Relaxed structures from a DFT study of these cases:
- a 2-atom Ru cluster on chlorinated monoclinic HfO2(-111), with 2.3 terminal Cl and 6.9 bridging Cl per nm²
- a single Ru adatom on chlorinated monoclinic HfO2(-111), with 2.3 terminal Cl and 6.9 bridging Cl per nm²
- a 3-atom Ru cluster on chlorinated monoclinic HfO2(-111), with 2.3 terminal Cl and 6.9 bridging Cl per nm²

They can include metastable forms and reference structures, such as a clean host or a free molecule. Learned potentials proposed many of the starting structures, and made any amorphous part.

A slab (Cl24Hf36O60Ru3), relaxed in r2SCAN+rVV10 with the first 42 atoms held:
123
Lattice="11.8704 0 0 -4.9449 11.0328 0 0 0 29.8" pbc="T T F"
Cl 4.512 2.11 2
Cl -1.093 5.788 2
Cl 5.172 9.465 2
Cl -0.351 2.509 2.469
Cl 5.914 6.186 2.469
Cl 0.309 9.864 2.469
Cl 7.945 3.608 2.684
Cl 2.34 7.286 2.684
Cl -3.266 10.963 2.684
Cl 7.888 0.628 2.99
Cl 2.283 4.305 2.99
Cl -3.322 7.983 2.99
O 10.39 0.468 4.191
Hf 9.594 2.335 4.177
O 4.785 4.146 4.191
Hf 3.989 6.013 4.177
O -0.82 7.824 4.191
Hf -1.616 9.69 4.177
Hf 3.752 2.41 4.281
Hf -1.853 6.087 4.281
Hf 4.412 9.765 4.281
O 4.139 0.48 4.472
O -1.466 4.158 4.472
O 4.8 7.835 4.472
Hf 6.124 0.074 4.666
Hf 0.519 3.752 4.666
Hf 6.784 7.429 4.666
O 1.78 2.051 4.76
O 8.045 5.728 4.76
O 2.44 9.406 4.76
Hf 0.452 0.42 4.874
Hf 6.717 4.098 4.874
Hf 1.112 7.776 4.874
O 5.896 2.092 5.122
O 0.29 5.77 5.122
O 6.556 9.447 5.122
O -0.585 2.196 5.509
O 5.681 5.874 5.509
O 0.076 9.551 5.509
O 8.383 2.891 5.671
O 2.778 6.569 5.671
O -2.828 10.246 5.671
O 3.774 2.924 6.367
O -1.845 6.611 6.378
O 4.421 10.284 6.386
O 6.625 0.187 6.748
O 1.014 3.869 6.734
O 7.273 7.544 6.743
O 0.209 0.279 6.984
O 6.501 3.979 6.979
O 0.884 7.651 6.979
Hf 5.439 2.035 7.265
Hf -0.157 5.702 7.273
Hf 6.094 9.377 7.267
O 4.194 0.406 7.444
O -1.406 4.086 7.435
O 4.84 7.759 7.443
Hf -0.26 2.307 7.644
Hf 5.979 5.99 7.627
Hf 0.376 9.662 7.62
Hf 8.541 3.499 7.664
Hf 2.905 7.153 7.689
Hf -2.692 10.875 7.68
O 9.676 1.688 7.866
Hf 2.797 3.74 7.945
O 4.062 5.375 7.869
O -1.539 9.045 7.888
Hf 8.416 0.069 7.962
Hf -2.791 7.418 7.954
O 1.751 1.822 8.259
O 8.006 5.519 8.303
O 2.4 9.188 8.299
O 7.246 1.933 8.476
O 1.607 5.607 8.483
O -3.979 9.266 8.476
O 4.519 2.844 8.86
O -1.118 6.502 8.88
O 5.126 10.138 8.899
O -0.126 2.932 9.659
O 6.122 6.624 9.664
O 0.483 10.229 9.665
O 8.879 3.64 9.752
O 3.25 7.299 9.793
O -2.338 10.91 9.769
O 2.426 3.694 10.011
O 7.984 0.022 10.122
O -3.196 7.382 10.114
O 0.176 0.076 10.385
O 6.444 3.811 10.435
Hf 7.84 5.372 10.431
O 0.851 7.482 10.43
Hf 2.212 9.059 10.42
Hf 7.724 2.083 10.511
Hf -3.515 9.414 10.498
Hf 1.473 1.787 10.566
Hf 2.027 5.664 10.616
O 9.684 1.643 10.875
Hf 4.46 3.388 10.902
Hf -1.077 7.051 10.921
Hf 5.17 10.754 10.921
O 4.046 5.333 11.004
O 3.49 1.638 11.13
Hf 4.88 7.131 11.125
Hf -0.718 10.795 11.132
Hf -1.303 3.463 11.227
O -2.126 5.353 11.246
O -1.638 8.988 11.238
O 4.065 9.04 11.339
Cl 5.994 1.404 12.127
Cl 6.66 8.813 12.18
Cl 6.617 5.929 12.613
Cl 1.014 9.579 12.621
Cl 8.321 3.272 12.706
Cl -2.97 10.965 12.832
Cl 2.714 6.939 12.942
Ru 0.536 1.892 13.042
Ru 0.886 5.365 12.969
Ru 2.167 3.542 13.193
Cl 10.352 0.36 13.399
Cl -0.9 7.045 13.441
Cl 4.478 3.679 13.472
Cl -0.712 3.764 13.644
Cl 2.086 2.576 15.337

A slab (Cl24Hf36O60Ru3), relaxed in PBEsol with the first 42 atoms held:
123
Lattice="11.8704 0 0 -4.9449 11.0328 0 0 0 29.8" pbc="T T F"
Cl 4.512 2.11 2
Cl -1.093 5.788 2
Cl 5.172 9.465 2
Cl -0.351 2.509 2.469
Cl 5.914 6.186 2.469
Cl 0.309 9.864 2.469
Cl 7.945 3.608 2.684
Cl 2.34 7.286 2.684
Cl -3.266 10.963 2.684
Cl 7.888 0.628 2.99
Cl 2.283 4.305 2.99
Cl -3.322 7.983 2.99
O 10.39 0.468 4.191
Hf 9.594 2.335 4.177
O 4.785 4.146 4.191
Hf 3.989 6.013 4.177
O -0.82 7.824 4.191
Hf -1.616 9.69 4.177
Hf 3.752 2.41 4.281
Hf -1.853 6.087 4.281
Hf 4.412 9.765 4.281
O 4.139 0.48 4.472
O -1.466 4.158 4.472
O 4.8 7.835 4.472
Hf 6.124 0.074 4.666
Hf 0.519 3.752 4.666
Hf 6.784 7.429 4.666
O 1.78 2.051 4.76
O 8.045 5.728 4.76
O 2.44 9.406 4.76
Hf 0.452 0.42 4.874
Hf 6.717 4.098 4.874
Hf 1.112 7.776 4.874
O 5.896 2.092 5.122
O 0.29 5.77 5.122
O 6.556 9.447 5.122
O -0.585 2.196 5.509
O 5.681 5.874 5.509
O 0.076 9.551 5.509
O 8.383 2.891 5.671
O 2.778 6.569 5.671
O -2.828 10.246 5.671
O 3.77 2.925 6.376
O -1.844 6.601 6.379
O 4.418 10.279 6.386
O 6.62 0.187 6.75
O 1.012 3.868 6.739
O 7.27 7.538 6.741
O 0.207 0.277 6.983
O 6.501 3.978 6.978
O 0.885 7.646 6.976
Hf 5.429 2.033 7.265
Hf -0.157 5.694 7.266
Hf 6.089 9.373 7.262
O 4.192 0.403 7.447
O -1.405 4.081 7.444
O 4.839 7.754 7.444
Hf -0.254 2.305 7.649
Hf 5.981 5.987 7.625
Hf 0.377 9.662 7.617
Hf 8.539 3.491 7.664
Hf 2.904 7.145 7.681
Hf -2.7 10.87 7.683
O 9.675 1.685 7.859
O 4.061 5.372 7.868
O -1.538 9.04 7.877
Hf 8.417 0.068 7.965
Hf 2.797 3.729 7.966
Hf -2.79 7.417 7.951
O 1.754 1.82 8.258
O 8.008 5.513 8.305
O 2.394 9.182 8.298
O 7.241 1.931 8.474
O 1.611 5.599 8.487
O -3.977 9.254 8.465
O 4.512 2.846 8.869
O -1.11 6.507 8.875
O 5.115 10.134 8.893
O -0.134 2.913 9.665
O 6.131 6.619 9.658
O 0.472 10.208 9.667
O 8.873 3.631 9.753
O 3.256 7.301 9.787
O -2.325 10.888 9.763
O 7.969 0.012 10.12
O 2.407 3.686 10.051
O -3.186 7.376 10.113
O 0.17 0.049 10.34
Hf 7.846 5.356 10.429
O 0.851 7.474 10.441
Hf 2.214 9.057 10.413
Hf 7.705 2.078 10.508
O 6.444 3.808 10.46
Hf -3.518 9.411 10.492
Hf 1.45 1.769 10.604
Hf 2.043 5.685 10.606
O 9.656 1.629 10.87
Hf 4.447 3.374 10.926
Hf -1.088 7.05 10.905
Hf 5.176 10.751 10.919
O 4.056 5.336 10.998
O 3.487 1.614 11.147
Hf 4.893 7.131 11.113
Hf -0.721 10.776 11.134
Hf -1.311 3.427 11.235
O -2.11 5.345 11.248
O -1.657 8.977 11.291
O 4.066 9.038 11.341
Cl 5.986 1.404 12.133
Cl 6.643 8.811 12.169
Cl 6.628 5.937 12.602
Cl 1.021 9.585 12.613
Cl 8.34 3.269 12.704
Cl -3.063 10.965 12.772
Cl 2.701 6.937 12.915
Ru 0.485 1.874 13.013
Ru 0.943 5.339 12.954
Ru 2.236 3.536 13.063
Cl 10.373 0.373 13.386
Cl -0.795 7.003 13.412
Cl 4.502 3.703 13.477
Cl -0.665 3.77 13.621
Cl 2.028 2.467 15.094

A slab (Cl24Hf36O60Ru3), relaxed in rev-vdW-DF2 with the first 42 atoms held:
123
Lattice="11.8704 0 0 -4.9449 11.0328 0 0 0 29.8" pbc="T T F"
Cl 4.512 2.11 2
Cl -1.093 5.788 2
Cl 5.172 9.465 2
Cl -0.351 2.509 2.469
Cl 5.914 6.186 2.469
Cl 0.309 9.864 2.469
Cl 7.945 3.608 2.684
Cl 2.34 7.286 2.684
Cl -3.266 10.963 2.684
Cl 7.888 0.628 2.99
Cl 2.283 4.305 2.99
Cl -3.322 7.983 2.99
O 10.39 0.468 4.191
Hf 9.594 2.335 4.177
O 4.785 4.146 4.191
Hf 3.989 6.013 4.177
O -0.82 7.824 4.191
Hf -1.616 9.69 4.177
Hf 3.752 2.41 4.281
Hf -1.853 6.087 4.281
Hf 4.412 9.765 4.281
O 4.139 0.48 4.472
O -1.466 4.158 4.472
O 4.8 7.835 4.472
Hf 6.124 0.074 4.666
Hf 0.519 3.752 4.666
Hf 6.784 7.429 4.666
O 1.78 2.051 4.76
O 8.045 5.728 4.76
O 2.44 9.406 4.76
Hf 0.452 0.42 4.874
Hf 6.717 4.098 4.874
Hf 1.112 7.776 4.874
O 5.896 2.092 5.122
O 0.29 5.77 5.122
O 6.556 9.447 5.122
O -0.585 2.196 5.509
O 5.681 5.874 5.509
O 0.076 9.551 5.509
O 8.383 2.891 5.671
O 2.778 6.569 5.671
O -2.828 10.246 5.671
O 3.768 2.935 6.393
O -1.845 6.612 6.394
O 4.416 10.289 6.403
O 6.625 0.189 6.764
O 1.017 3.871 6.754
O 7.275 7.542 6.755
O 0.204 0.278 7.001
O 6.497 3.978 6.995
O 0.882 7.647 6.995
Hf 5.429 2.039 7.29
Hf -0.156 5.699 7.291
Hf 6.089 9.378 7.287
O 4.187 0.405 7.456
O -1.411 4.085 7.45
O 4.833 7.756 7.452
Hf 5.98 5.989 7.646
Hf 0.378 9.664 7.638
Hf -0.256 2.309 7.671
Hf 8.535 3.491 7.686
Hf 2.901 7.144 7.708
Hf -2.701 10.868 7.706
O 9.676 1.684 7.891
O 4.062 5.37 7.901
O -1.538 9.039 7.908
Hf 8.415 0.064 7.993
Hf 2.795 3.727 7.998
Hf -2.792 7.412 7.976
O 1.752 1.819 8.291
O 8.005 5.514 8.331
O 2.395 9.181 8.33
O 7.236 1.929 8.514
O 1.604 5.599 8.529
O -3.985 9.254 8.505
O 4.513 2.834 8.912
O -1.114 6.493 8.917
O 5.117 10.123 8.936
O -0.137 2.93 9.7
O 6.124 6.63 9.695
O 0.473 10.22 9.701
O 8.877 3.639 9.79
O 3.257 7.301 9.83
O -2.328 10.893 9.805
O 2.404 3.687 10.097
O 7.971 0.014 10.17
O -3.193 7.374 10.156
O 0.168 0.058 10.402
O 6.44 3.811 10.505
Hf 7.841 5.366 10.471
O 0.848 7.476 10.494
Hf 2.213 9.06 10.461
Hf -3.522 9.407 10.539
Hf 1.447 1.772 10.643
Hf 7.709 2.08 10.558
Hf 2.031 5.678 10.668
O 9.672 1.637 10.914
Hf 4.451 3.376 10.988
Hf -1.089 7.045 10.966
Hf 5.168 10.749 10.982
O 4.052 5.336 11.06
O 3.479 1.619 11.205
Hf 4.896 7.134 11.177
Hf -0.716 10.78 11.19
Hf -1.303 3.442 11.296
O -2.124 5.344 11.32
O -1.654 8.977 11.328
O 4.062 9.037 11.405
Cl 5.994 1.394 12.201
Cl 6.662 8.816 12.252
Cl 6.648 5.935 12.671
Cl 1.027 9.572 12.684
Cl 8.335 3.245 12.78
Cl -3.013 10.957 12.881
Ru 0.938 5.355 13.046
Cl 2.744 6.946 13.021
Ru 0.505 1.885 13.079
Ru 2.229 3.549 13.205
Cl 10.321 0.36 13.461
Cl -0.855 7.026 13.497
Cl 4.536 3.696 13.561
Cl -0.694 3.771 13.723
Cl 2.086 2.547 15.298
